Relaxed structures from a DFT study of these cases:
- an O vacancy with added 2 F near the interface of amorphous Al2O3 on amorphous InGaZn4O7
- an O vacancy near the interface of amorphous Al2O3 on amorphous InGaZn4O7

They can include metastable forms and reference structures, such as a clean host or a free molecule. Learned potentials proposed many of the starting structures, and made any amorphous part.

A periodic cell (Al52F2Ga11In11O154Zn44), relaxed in r2SCAN:
274
Lattice="11 0 0 0 11 0 0 0 25.5228" pbc="T T T"
O 2.169 0.315 0.002
Zn 3.56 4.386 0.046
Al 3.613 1.348 0.053
Zn 0.548 1.324 0.213
O 5.507 3.873 0.168
O 8.566 7.759 0.176
Al 10.675 4.578 0.346
Zn 2.258 6.953 0.358
Zn 10.521 7.901 0.446
Zn 5.088 8.638 0.376
Ga 6.647 0.502 0.508
O 7.009 9.733 0.579
In 7.568 5.822 0.659
O 3.204 8.833 0.788
Zn 8.622 2.302 1.429
O 2.992 5.597 1.443
O 6.012 7.202 1.429
O 3.952 1.867 1.712
O 10.425 1.552 1.848
O 6.875 1.363 2.121
O 7.764 3.984 2.063
O 10.847 4.473 2.139
O 0.866 7.602 2.096
In 7.749 8.459 2.123
In 5.704 3.192 2.269
Zn 4.464 6.52 2.38
Zn 1.349 5.702 2.578
O 8.692 6.603 2.568
Zn 2.36 8.892 2.626
Zn 10.728 10.896 2.82
O 9.541 9.368 2.971
Ga 3.053 0.947 3.061
O 1.678 10.673 3.054
Zn 0.337 2.78 3.169
O 4.879 4.877 3.32
Zn 10.482 7.682 3.535
In 8.948 4.82 3.64
O 3.8 7.909 3.621
O 6.955 9.585 3.664
O 2.164 2.43 3.812
O 4.412 10.98 3.827
Zn 6.323 0.618 3.85
O 5.493 2.509 4.388
O 1.956 5.46 4.444
Zn 5.26 8.963 4.449
Ga 8.652 10.017 4.617
O 10.21 3.37 4.712
In 3.439 3.843 4.655
O 10.294 0.166 4.815
Zn 5.75 5.755 4.828
O 0.932 8.377 4.851
O 9.956 6.307 5.043
Zn 2.612 7.298 5.072
Zn 1.039 10.324 5.234
O 7.57 5.01 5.277
O 7.676 0.443 5.368
O 6.365 7.384 5.574
Zn 4.328 0.553 5.696
In 0.386 4.828 5.75
O 8.927 8.642 5.816
Zn 9.452 1.574 5.934
Ga 8.139 6.858 5.927
O 4.656 4.662 6.087
O 2.472 0.267 6.178
In 6.471 3.24 6.178
O 5.067 9.769 6.217
In 10.765 7.968 6.605
O 1.845 3.581 6.667
O 3.289 7.729 6.82
Zn 6.661 10.796 6.925
O 5.423 1.469 7.049
Zn 1.532 1.656 7.014
O 8.233 2.488 7.151
Zn 5.398 8.16 7.25
O 0.591 6.18 7.42
O 0.805 9.53 7.44
Zn 2.877 9.611 7.386
O 10.736 1.491 7.622
O 8.742 6.877 7.748
Zn 4.701 5.134 7.954
O 6.265 4.049 8.207
Zn 2.362 6.81 8.202
O 6.788 9.589 8.427
Ga 1.982 3.839 8.521
O 5.6 6.761 8.543
Zn 4.251 1.201 8.575
Zn 9.73 2.878 8.566
Zn 0.088 10.84 8.664
Zn 7.028 2.369 8.79
Zn 7.309 5.624 8.875
Zn 10.232 5.737 8.908
O 3.864 10.318 8.922
O 2.597 2.149 8.95
O 3.13 5.138 9.106
In 8.388 8.499 9.21
O 0.402 4.048 9.398
O 8.807 4.476 9.38
O 9.553 10.15 9.703
O 2.324 7.775 9.811
O 5.72 1.395 9.92
O 8.574 2.052 10.094
Zn 5.709 10.225 10.057
O 10.373 7.171 10.215
O 1.168 10.984 10.305
O 7.525 7.061 10.447
Zn 5.538 7.301 10.392
In 2.845 9.631 10.688
Ga 8.564 0.366 10.804
In 2.156 1.718 11.025
Ga 1.02 7.323 10.983
Ga 8.454 3.696 11.141
Zn 3.496 5.152 11.105
O 4.754 8.852 11.228
O 6.626 3.917 11.326
O 7.214 10.289 11.31
Ga 5.467 2.465 11.376
Zn 0.379 4.429 11.359
Zn 10.798 10.037 11.509
O 3.781 3.252 11.604
O 3.521 0.34 11.795
Zn 8.959 6.927 11.791
O 9.614 4.967 11.914
O 4.919 6.154 11.929
O 1.704 5.816 11.96
O 0.705 2.699 12.119
O 1.179 8.798 12.062
O 9.711 0.442 12.225
Zn 6.469 5.329 12.729
O 9.421 8.633 12.673
O 8.473 2.713 12.938
Zn 4.745 7.874 12.959
Zn 7.776 9.606 13.037
O 5.7 1.577 13.077
Ga 10.196 2.007 13.156
Al 4.147 0.579 13.404
O 7.96 6.251 13.593
Zn 4.225 3.422 13.751
Al 2.012 6.123 13.789
Zn 10.995 8.501 13.756
Zn 9.583 5.202 13.937
O 3.027 7.561 13.852
Ga 7.081 2.423 14.115
O 6.288 8.332 14.104
O 3.234 1.799 14.172
Zn 1.541 2.709 14.2
O 0.307 1.146 14.281
O 6.11 4.072 14.267
O 2.688 4.556 14.288
O 0.324 6.598 14.34
O 4.196 10.037 14.332
O 10.639 3.676 14.429
O 7.203 10.62 14.612
Al 2.854 8.933 14.943
O 1.215 9.572 14.855
Al 7.525 7.332 14.956
Al 5.754 9.774 15.251
Al 0.387 10.995 15.521
O 7.784 1.886 15.76
O 8.885 8.032 15.808
Al 8.123 0.179 15.976
Al 5.869 4.739 16.005
O 4.353 5.691 16.018
F 1.977 6.301 16.042
O 9.74 10.497 15.979
O 4.622 3.222 16.148
O 9.627 5.492 16.09
O 1.582 3.227 16.221
Al 10.792 3.89 16.184
Al 3.12 4.297 16.151
O 6.849 6.34 16.244
Al 0.135 6.568 16.188
O 5.327 0.174 16.54
O 3.187 8.465 16.597
O 6.224 8.876 16.705
O 0.969 0.519 17.01
O 7.28 4.105 16.957
Al 9.718 9.007 16.955
Al 4.861 1.778 17.121
O 0.272 8.121 17.082
O 9.865 2.883 17.205
F 0.473 5.191 17.343
Al 8.334 5.447 17.36
Al 3.55 6.484 17.44
Al 1.632 1.988 17.506
Al 7.971 2.555 17.514
O 7.719 10.96 17.714
Al 6.392 7.496 17.828
Al 1.898 8.647 17.817
O 3.298 1.538 17.942
O 3.081 4.732 17.902
Al 6.049 10.238 17.97
O 6.178 2.292 18.237
O 5.025 6.566 18.468
O 7.753 6.635 18.56
O 2.42 7.196 18.618
O 9.502 9.447 18.669
O 2.179 10.032 18.837
O 1.101 2.92 18.907
O 9.123 4.594 18.947
Al 10.193 3.114 19.049
O 8.804 1.896 19.054
O 6.004 8.832 19.11
Al 8.93 0.138 19.228
Al 3.302 0.331 19.241
O 5.058 0.111 19.318
Al 2.488 4.169 19.448
Al 5.734 3.095 19.723
O 6.459 4.686 20.045
Al 10.005 8.494 20.05
O 3.929 3.121 20.091
O 1.151 5.282 20.079
Al 8.208 5.615 20.082
Al 5.202 5.926 20.109
O 0.73 8.398 20.159
O 10.669 0.254 20.272
Al 2.033 6.955 20.336
O 9.355 6.975 20.443
Al 1.168 10.138 20.431
O 3.574 5.591 20.648
Al 5.042 8.646 20.587
O 7.745 10.828 20.553
Al 6.085 0.346 20.837
O 2.442 0.414 20.793
O 10.51 3.057 20.906
O 3.311 8.339 20.984
O 5.873 2.062 21.151
O 5.855 7.161 21.21
Al 0.577 4.354 21.426
Al 10.723 1.454 21.646
O 9.499 9.175 21.629
O 5.296 9.995 21.669
Al 4.218 2.639 21.843
O 8.381 5.528 21.991
O 2.196 3.745 22.057
O 1.832 6.637 22.147
Al 9.021 7.282 22.169
Al 8.402 10.493 22.218
O 0.952 10.049 22.368
O 9.224 1.142 22.516
Al 3.283 5.338 22.515
Al 2.336 0.317 22.584
O 3.94 1.154 22.783
O 4.707 4.084 22.815
Al 2.968 8.072 22.756
O 1.044 1.617 22.923
O 6.838 0.319 23.02
O 10.793 4.793 22.971
O 7.639 7.912 23.021
Al 5.972 7.215 23.096
O 4.205 6.831 23.178
Al 8.948 4.578 23.328
O 10.429 7.481 23.265
O 7.545 3.376 23.399
Al 10.612 9.297 23.374
Al 5.068 10.576 23.392
O 3.255 9.846 23.5
Al 7.897 1.659 23.559
Al 0.813 6.353 23.661
Al 1.629 3.259 23.781
O 8.966 9.947 23.885
Al 6.032 4.207 24.001
O 2.273 5.088 24.098
O 5.759 8.868 24.097
O 6.529 5.87 24.217
O 1.93 7.864 24.233
Al 7.705 8.888 24.552
O 3.003 2.732 24.771
Al 2.115 9.566 25.018
O 5.043 0.414 25.095
O 0.383 3.15 25.118
O 9.07 4.737 25.116
O 0.29 9.534 25.092
O 8.026 1.478 25.286
O 0.34 6.144 25.433

A periodic cell (Al52F2Ga11In11O154Zn44), relaxed in r2SCAN:
274
Lattice="11 0 0 0 11 0 0 0 25.5228" pbc="T T T"
O 2.166 0.317 0.008
Zn 3.559 4.39 0.045
Al 3.609 1.349 0.057
Zn 0.547 1.328 0.217
O 5.508 3.881 0.17
O 8.561 7.759 0.175
Al 10.675 4.579 0.346
Zn 2.253 6.956 0.361
Zn 10.517 7.904 0.444
Zn 5.083 8.636 0.378
Ga 6.641 0.504 0.508
O 7.002 9.734 0.581
In 7.562 5.821 0.659
O 3.2 8.835 0.788
Zn 8.619 2.303 1.432
O 2.991 5.6 1.444
O 6.009 7.201 1.431
O 3.95 1.869 1.714
O 10.423 1.555 1.851
O 6.87 1.366 2.121
O 7.762 3.985 2.067
O 10.849 4.473 2.139
O 0.865 7.603 2.096
In 7.748 8.457 2.123
In 5.701 3.195 2.274
Zn 4.462 6.519 2.385
Zn 1.35 5.703 2.582
O 8.693 6.603 2.568
Zn 2.36 8.892 2.629
Zn 10.73 10.897 2.82
O 9.542 9.369 2.967
Ga 3.053 0.949 3.065
O 1.679 10.674 3.056
Zn 0.339 2.782 3.173
O 4.877 4.879 3.329
Zn 10.484 7.685 3.539
In 8.95 4.822 3.642
O 3.798 7.908 3.626
O 6.953 9.581 3.663
Zn 6.323 0.617 3.849
O 2.165 2.432 3.817
O 4.413 10.98 3.827
O 5.49 2.509 4.393
O 1.955 5.46 4.449
Zn 5.259 8.962 4.45
Ga 8.653 10.016 4.614
O 10.212 3.371 4.715
In 3.437 3.846 4.669
O 10.295 0.165 4.814
Zn 5.748 5.757 4.838
O 0.933 8.376 4.855
O 9.959 6.305 5.047
Zn 2.612 7.297 5.081
Zn 1.038 10.323 5.242
O 7.571 5.013 5.28
O 7.675 0.44 5.363
O 6.368 7.387 5.578
Zn 4.331 0.555 5.696
In 0.388 4.829 5.76
O 8.932 8.642 5.811
Zn 9.456 1.575 5.927
Ga 8.143 6.862 5.927
O 4.657 4.663 6.1
O 2.476 0.268 6.179
In 6.472 3.243 6.178
O 5.061 9.765 6.22
In 10.766 7.963 6.612
O 1.85 3.588 6.677
O 3.291 7.719 6.832
Zn 6.663 10.789 6.92
Zn 1.546 1.66 7.022
O 5.43 1.464 7.052
O 8.234 2.483 7.143
Zn 5.397 8.154 7.253
O 0.598 6.18 7.431
O 0.814 9.527 7.438
Zn 2.886 9.607 7.379
O 10.743 1.491 7.615
O 8.755 6.887 7.749
Zn 4.701 5.122 7.979
O 6.271 4.041 8.211
Zn 2.37 6.801 8.223
O 6.792 9.587 8.425
Ga 1.991 3.84 8.538
O 5.614 6.756 8.546
Zn 4.256 1.188 8.576
Zn 9.74 2.879 8.55
Zn 0.1 10.841 8.656
Zn 7.024 2.35 8.774
O 2.601 2.138 8.937
Zn 7.32 5.627 8.858
Zn 10.256 5.74 8.936
O 3.871 10.304 8.922
O 3.138 5.131 9.138
In 8.385 8.495 9.213
O 8.816 4.474 9.348
O 0.412 4.047 9.418
O 9.562 10.143 9.694
O 2.341 7.748 9.842
O 5.728 1.382 9.921
O 8.579 2.047 10.08
Zn 5.711 10.212 10.057
O 10.401 7.167 10.248
O 1.18 10.977 10.296
Zn 5.548 7.283 10.399
O 7.544 7.054 10.455
In 2.858 9.614 10.687
Ga 8.565 0.359 10.782
In 2.174 1.706 11.019
Ga 1.048 7.297 11.032
Ga 8.455 3.694 11.098
Zn 3.467 5.139 11.184
O 4.774 8.841 11.24
O 6.633 3.897 11.333
O 7.225 10.275 11.301
Ga 5.457 2.459 11.369
Zn 0.406 4.427 11.396
Zn 10.805 10.036 11.486
O 3.772 3.223 11.596
O 3.538 0.319 11.79
Zn 8.986 6.926 11.806
O 9.61 4.949 11.88
O 4.928 6.149 11.934
O 1.698 5.811 12.036
O 0.707 2.671 12.1
O 1.197 8.817 12.057
O 9.697 0.426 12.218
Zn 6.452 5.307 12.735
O 9.443 8.622 12.716
O 8.508 2.742 12.957
Zn 4.771 7.863 12.977
Zn 7.807 9.611 13.026
O 5.697 1.575 13.083
Ga 10.22 1.981 13.132
Al 4.155 0.538 13.402
O 7.963 6.226 13.582
Zn 0.079 8.523 13.731
Zn 4.263 3.332 13.839
Zn 9.432 4.984 13.881
Al 2.017 6.109 13.947
O 3.042 7.555 13.852
Ga 7.101 2.4 14.102
O 6.356 8.313 14.131
O 3.221 1.719 14.199
Zn 1.555 2.699 14.215
O 2.734 4.493 14.241
O 0.311 1.127 14.273
O 6.157 4.05 14.283
O 4.247 9.996 14.332
O 10.687 3.671 14.414
O 0.31 6.646 14.381
O 7.224 10.639 14.597
O 1.27 9.598 14.876
Al 7.586 7.287 14.971
Al 2.889 8.915 14.952
Al 5.805 9.757 15.254
Al 0.395 10.995 15.526
O 7.808 1.903 15.755
F 2.132 6.148 15.929
O 9.09 7.853 15.864
O 9.724 10.449 15.928
Al 8.137 0.201 15.965
Al 5.881 4.708 16.012
O 9.45 5.349 16.017
O 4.42 5.681 16.02
O 4.596 3.204 16.12
Al 3.094 4.356 16.131
Al 10.673 6.722 16.071
O 1.562 3.272 16.235
Al 10.781 3.949 16.173
O 6.884 6.331 16.265
O 5.337 0.146 16.544
O 3.216 8.412 16.6
O 6.392 8.894 16.703
O 0.876 0.563 17.037
O 7.215 4.069 17.031
Al 9.752 9.05 16.998
Al 4.834 1.762 17.102
O 0.281 8.152 17.071
O 9.877 2.913 17.216
F 0.379 5.407 17.175
Al 8.279 5.398 17.396
Al 3.555 6.494 17.409
Al 1.605 2.018 17.502
Al 7.961 2.524 17.531
O 7.753 0.019 17.712
Al 6.404 7.5 17.837
Al 1.893 8.608 17.8
O 3.269 1.516 17.915
O 3.095 4.738 17.898
Al 6.089 10.26 17.979
O 6.147 2.246 18.239
O 5.023 6.586 18.462
O 7.75 6.632 18.578
O 2.425 7.178 18.614
O 9.48 9.459 18.69
O 2.162 10.016 18.803
O 1.099 2.954 18.907
O 9.121 4.608 18.96
O 8.803 1.922 19.075
Al 10.194 3.134 19.05
O 6.002 8.842 19.093
Al 3.29 0.312 19.216
O 5.047 0.099 19.32
Al 8.947 0.167 19.256
Al 2.491 4.189 19.439
Al 5.718 3.091 19.709
O 6.447 4.682 20.039
O 3.917 3.121 20.083
O 1.143 5.29 20.075
Al 8.199 5.619 20.101
Al 5.196 5.93 20.096
Al 9.998 8.494 20.063
O 0.722 8.396 20.154
O 10.662 0.262 20.269
Al 2.028 6.955 20.328
Al 1.163 10.133 20.414
O 9.348 6.978 20.457
O 3.57 5.592 20.644
Al 5.036 8.65 20.575
O 7.736 10.838 20.552
O 2.436 0.4 20.772
Al 6.071 0.351 20.84
O 10.511 3.062 20.91
O 3.304 8.345 20.976
O 5.866 2.068 21.145
O 5.851 7.166 21.199
Al 0.579 4.36 21.425
Al 10.72 1.46 21.649
O 9.493 9.185 21.633
O 5.298 9.99 21.67
Al 4.211 2.644 21.835
O 8.371 5.53 22.001
O 2.194 3.749 22.057
O 1.828 6.64 22.144
Al 9.016 7.283 22.18
Al 8.39 10.497 22.222
O 0.945 10.051 22.358
O 9.22 1.144 22.516
Al 3.281 5.341 22.513
Al 2.333 0.314 22.567
Al 2.962 8.076 22.75
O 3.934 1.154 22.767
O 4.704 4.086 22.814
O 1.047 1.618 22.917
O 6.831 0.325 23.019
O 10.79 4.8 22.969
O 7.631 7.92 23.019
Al 5.966 7.22 23.09
O 4.201 6.836 23.17
Al 8.948 4.577 23.331
O 10.426 7.487 23.269
O 7.543 3.379 23.402
Al 10.606 9.305 23.372
Al 5.062 10.577 23.39
O 3.249 9.85 23.496
Al 7.893 1.662 23.561
Al 0.811 6.357 23.66
Al 1.632 3.26 23.779
O 8.958 9.951 23.888
Al 6.028 4.212 23.999
O 2.273 5.091 24.097
O 5.753 8.871 24.098
O 6.523 5.875 24.214
O 1.929 7.866 24.231
Al 7.698 8.891 24.554
O 3.006 2.733 24.77
Al 2.112 9.569 25.017
O 5.039 0.419 25.091
O 0.382 3.152 25.114
O 9.069 4.738 25.119
O 0.287 9.538 25.089
O 8.023 1.479 25.288
O 0.338 6.147 25.432

A periodic cell (Al52F2Ga11In11O154Zn44), relaxed in r2SCAN:
274
Lattice="11 0 0 0 11 0 0 0 25.5228" pbc="T T T"
Al 3.594 1.336 0.058
Zn 3.531 4.374 0.062
Zn 0.526 1.315 0.214
O 5.489 3.887 0.185
O 8.531 7.731 0.178
Al 10.651 4.56 0.364
Zn 2.209 6.966 0.413
Zn 5.062 8.626 0.411
Ga 6.616 0.483 0.529
Zn 10.482 7.891 0.465
O 6.971 9.712 0.592
In 7.534 5.798 0.689
O 3.181 8.837 0.804
Zn 8.593 2.291 1.428
O 2.965 5.585 1.449
O 5.989 7.186 1.445
O 3.93 1.866 1.709
O 10.401 1.55 1.839
O 6.85 1.362 2.124
O 7.743 3.968 2.079
O 0.864 7.589 2.098
In 7.736 8.438 2.132
O 10.83 4.453 2.155
In 5.679 3.186 2.282
Zn 4.434 6.507 2.39
Zn 1.333 5.679 2.596
O 8.668 6.582 2.565
Zn 2.346 8.899 2.644
Zn 10.722 10.883 2.79
O 9.543 9.353 2.934
O 1.667 10.681 3.033
Ga 3.041 0.952 3.07
Zn 0.325 2.752 3.179
O 4.85 4.866 3.318
Zn 10.482 7.686 3.541
In 8.949 4.802 3.639
O 3.794 7.917 3.612
O 6.96 9.62 3.63
O 2.154 2.433 3.816
O 4.399 10.984 3.827
Zn 6.306 0.641 3.868
O 5.483 2.518 4.391
O 1.958 5.464 4.448
Zn 5.268 8.979 4.397
Ga 8.649 10.036 4.584
O 10.204 3.353 4.723
In 3.429 3.835 4.695
O 10.288 0.172 4.777
Zn 5.761 5.736 4.797
O 0.925 8.378 4.846
O 9.969 6.294 5.016
Zn 2.603 7.303 5.06
Zn 1.006 10.323 5.236
O 7.693 0.475 5.337
O 7.579 5.006 5.278
O 6.378 7.387 5.476
Zn 4.312 0.517 5.717
In 0.391 4.815 5.748
O 8.932 8.645 5.757
Zn 9.451 1.594 5.906
Ga 8.14 6.867 5.877
O 4.677 4.678 6.089
O 2.453 0.239 6.169
In 6.468 3.246 6.189
O 5.161 9.787 6.17
O 1.881 3.588 6.635
In 10.75 7.937 6.597
O 3.284 7.774 6.796
Zn 6.699 10.848 6.918
O 5.414 1.485 7.031
Zn 1.562 1.661 7.02
Zn 5.354 8.161 7.136
O 8.219 2.473 7.155
O 0.621 6.163 7.41
O 0.752 9.525 7.433
Zn 2.796 9.616 7.426
O 10.739 1.508 7.572
O 8.823 6.912 7.682
Zn 4.748 5.17 7.957
O 6.291 4.069 8.222
Zn 2.389 6.808 8.178
O 5.695 6.82 8.425
Zn 9.735 2.879 8.541
Ga 2.034 3.853 8.501
O 6.867 9.722 8.459
Zn 4.264 1.215 8.571
Zn 0.084 10.883 8.635
Zn 7.031 2.376 8.805
O 2.582 2.128 8.868
Zn 7.355 5.654 8.855
Zn 10.281 5.72 8.921
O 3.873 10.332 8.875
O 3.168 5.164 9.07
In 8.459 8.556 9.087
O 0.443 4.015 9.384
O 8.826 4.482 9.355
O 9.593 10.171 9.722
O 2.399 7.805 9.773
O 5.724 1.404 9.928
O 8.609 2.055 10.077
Zn 5.784 10.317 10.076
O 10.472 7.154 10.207
Zn 5.657 7.514 10.221
O 1.199 0.009 10.252
O 7.636 7.14 10.337
In 2.894 9.668 10.657
Ga 8.611 0.392 10.843
In 2.151 1.746 10.987
Ga 1.127 7.29 10.958
Ga 8.433 3.682 11.124
Zn 3.694 5.163 11.1
O 4.815 8.954 11.211
Zn 0.433 4.39 11.338
Ga 5.413 2.464 11.398
O 3.72 3.209 11.402
O 6.607 3.894 11.36
Zn 10.851 10.018 11.432
O 7.237 10.384 11.388
O 5.184 6.306 11.627
Zn 9.012 6.949 11.712
O 3.479 0.354 11.829
O 9.64 4.942 11.843
O 1.761 5.769 11.906
O 1.24 8.802 12.006
O 9.809 0.414 12.227
O 0.705 2.675 12.194
O 9.45 8.6 12.691
Zn 6.429 5.329 12.753
O 8.417 2.609 12.859
Zn 4.787 7.834 12.875
Zn 7.811 9.586 13.042
O 5.628 1.633 13.127
Ga 10.153 1.987 13.18
F 3.953 5.206 13.274
Al 4.128 0.562 13.427
O 8.021 6.193 13.617
Al 2.219 5.961 13.709
Zn 0.115 8.483 13.651
Zn 9.706 5.242 13.791
O 3.052 7.537 13.836
Zn 4.192 3.382 14.047
Ga 7.075 2.459 14.111
O 6.356 8.308 14.097
O 3.188 1.739 14.245
Zn 1.493 2.633 14.215
O 0.385 6.589 14.281
O 6.151 4.09 14.366
O 4.223 10.004 14.351
O 0.177 1.196 14.46
O 10.359 3.616 14.461
O 2.233 4.417 14.584
O 7.193 10.64 14.599
O 1.242 9.592 14.836
Al 2.87 8.895 14.93
Al 7.565 7.262 14.963
Al 5.797 9.732 15.243
Al 0.327 10.925 15.579
O 7.746 1.9 15.767
O 9.12 7.694 15.86
O 9.647 10.361 15.94
Al 8.096 0.195 15.972
Al 10.966 6.763 16.039
Al 5.812 4.778 16.067
O 4.164 5.613 16.069
O 4.496 3.195 16.175
Al 10.679 3.684 16.165
O 6.668 6.395 16.189
Al 2.896 4.248 16.291
O 1.375 3.151 16.452
F 1.585 6.073 16.468
O 5.286 0.119 16.584
O 10.053 5.345 16.601
O 3.145 8.361 16.58
O 6.466 8.912 16.705
O 7.318 4.154 17.028
Al 9.675 8.95 17.003
O 0.799 0.431 17.127
Al 4.761 1.733 17.127
O 0.283 8.208 17.1
O 9.753 2.82 17.33
Al 3.474 6.408 17.522
Al 7.87 2.489 17.558
Al 8.54 5.288 17.599
O 7.713 0.081 17.737
Al 1.499 1.879 17.674
Al 6.383 7.429 17.78
Al 1.9 8.629 17.828
O 3.215 1.475 17.982
O 2.997 4.661 18.038
Al 6.073 10.237 17.993
O 6.083 2.314 18.214
O 5.016 6.481 18.455
O 7.757 6.575 18.54
O 2.424 7.211 18.69
O 9.401 9.427 18.691
O 2.201 9.996 18.871
O 1.019 2.847 19.072
O 5.894 8.784 19.053
O 8.673 1.912 19.2
Al 10.11 3.042 19.193
O 9.144 4.573 19.163
Al 8.895 0.149 19.276
Al 3.319 0.291 19.297
O 5.081 0.114 19.361
Al 2.45 4.123 19.609
Al 5.712 3.065 19.745
O 6.423 4.662 20.088
O 1.071 5.288 20.104
Al 5.152 5.892 20.116
Al 9.948 8.506 20.085
O 3.917 3.054 20.161
Al 8.127 5.624 20.184
O 0.673 8.392 20.176
O 10.641 0.25 20.279
Al 1.962 6.953 20.372
Al 1.149 10.119 20.449
O 9.255 7.008 20.483
Al 4.991 8.617 20.579
O 7.719 10.749 20.581
O 3.53 5.54 20.672
O 2.423 0.385 20.823
Al 6.084 0.312 20.907
O 10.429 3.032 21.034
O 3.268 8.317 21.015
O 5.91 2.043 21.177
O 5.82 7.135 21.199
Al 0.485 4.37 21.462
Al 10.706 1.415 21.706
O 9.502 9.179 21.679
O 5.264 9.946 21.684
Al 4.28 2.587 21.886
O 2.11 3.766 22.046
O 8.333 5.543 22.052
O 1.792 6.629 22.174
Al 8.993 7.288 22.219
Al 8.369 10.451 22.26
O 0.916 10.054 22.388
O 9.196 1.092 22.549
Al 3.239 5.312 22.534
Al 2.32 0.294 22.612
O 3.944 1.112 22.795
O 4.678 4.057 22.84
Al 2.941 8.047 22.785
O 6.799 0.296 23.009
O 1.042 1.597 22.956
O 10.734 4.826 23.008
O 7.59 7.944 23.011
Al 5.939 7.204 23.101
O 4.178 6.801 23.182
O 10.399 7.483 23.307
O 7.513 3.361 23.413
Al 8.91 4.569 23.368
Al 10.583 9.298 23.405
Al 5.035 10.53 23.414
O 3.224 9.822 23.515
Al 7.861 1.641 23.564
Al 0.78 6.344 23.696
Al 1.615 3.246 23.786
O 8.93 9.929 23.93
Al 6.008 4.207 24.022
O 2.24 5.066 24.11
O 5.714 8.842 24.119
O 6.516 5.868 24.218
O 1.906 7.846 24.262
Al 7.664 8.87 24.578
O 3.003 2.72 24.758
Al 2.09 9.555 25.039
O 5.019 0.391 25.106
O 0.368 3.144 25.12
O 0.267 9.528 25.117
O 9.036 4.704 25.153
O 7.987 1.456 25.288
O 2.147 0.311 25.51
O 0.305 6.131 25.459
